Relaxed structures: Pd3Cu5

In Pd3Cu5, a fraction x of the Cu atoms was replaced by Au. Every composition used one cell of 8 atoms with 5 of these sites, and the atoms and the lattice relaxed.

Pd3Cu5 (Cmmm), relaxed in r2SCAN (VASP):
{"group": "Cmmm", "cell": {"a": 7.028, "b": 7.664, "c": 3.833}, "sites": [["Cu", "2b", 0, 0.5, 0], ["Cu", "4e", 0.25, 0.25, 0], ["Cu", "4h", 0.2484, 0, 0.5], ["Pd", "2a", 0, 0, 0], ["Pd", "4j", 0, 0.26, 0.5]]}

Pd3Cu5 (Cmmm), relaxed in PBEsol (VASP):
{"group": "Cmmm", "cell": {"a": 7.021, "b": 7.588, "c": 3.801}, "sites": [["Cu", "2b", 0, 0.5, 0], ["Cu", "4e", 0.25, 0.25, 0], ["Cu", "4h", 0.2489, 0, 0.5], ["Pd", "2a", 0, 0, 0], ["Pd", "4j", 0, 0.259, 0.5]]}

Pd3Cu3Au2 (Cmmm), relaxed in PBEsol (VASP):
{"group": "Cmmm", "cell": {"a": 7.391, "b": 7.793, "c": 3.899}, "sites": [["Au", "4e", 0.25, 0.25, 0], ["Cu", "2b", 0, 0.5, 0], ["Cu", "4j", 0, 0.2409, 0.5], ["Pd", "2a", 0, 0, 0], ["Pd", "4h", 0.2329, 0.5, 0.5]]}

Pd3Cu2Au3 (Amm2), relaxed in PBEsol (VASP):
{"group": "Amm2", "cell": {"a": 3.916, "b": 7.657, "c": 7.859}, "sites": [["Au", "2b", 0.5, 0, 0.7509], ["Au", "4d", 0, 0.2364, 0.2522], ["Cu", "2a", 0, 0, 0.5034], ["Cu", "2b", 0.5, 0, 0.2445], ["Pd", "2a", 0, 0, 0.9994], ["Pd", "4e", 0.5, 0.2395, 0.4987]]}

Pd3CuAu4 (Cmmm), relaxed in PBEsol (VASP):
{"group": "Cmmm", "cell": {"a": 7.773, "b": 7.964, "c": 3.972}, "sites": [["Au", "4e", 0.25, 0.25, 0], ["Au", "4h", 0.2462, 0.5, 0.5], ["Cu", "2b", 0, 0.5, 0], ["Pd", "2a", 0, 0, 0], ["Pd", "4j", 0, 0.2533, 0.5]]}

Pd3Au5 (Cmmm), relaxed in PBEsol (VASP):
{"group": "Cmmm", "cell": {"a": 7.914, "b": 8.042, "c": 4.022}, "sites": [["Au", "2b", 0, 0.5, 0], ["Au", "4e", 0.25, 0.25, 0], ["Au", "4h", 0.2448, 0, 0.5], ["Pd", "2a", 0, 0, 0], ["Pd", "4j", 0, 0.251, 0.5]]}
